Relaxed structures from a DFT study of a free-standing 0.2 nm thick (110) film of NiAl (Pm-3m); 1 atomic layer

They can include metastable forms, forms that only their symmetry keeps from distorting, and reference structures, such as a clean host or a free molecule. Many lattices were held, and may come from another functional.

A film (1 Al and 1 Ni atoms), relaxed in PBEsol:
2
Lattice="2.8616 0 0 0 4.0469 0 0 0 15" pbc="T T F"
Ni 0 0 7.5
Al 1.431 2.023 7.5

A film (1 Al and 1 Ni atoms), relaxed in r2SCAN:
2
Lattice="2.8616 0 0 0 4.0469 0 0 0 15" pbc="T T F"
Ni 0 0 7.5
Al 1.431 2.023 7.5
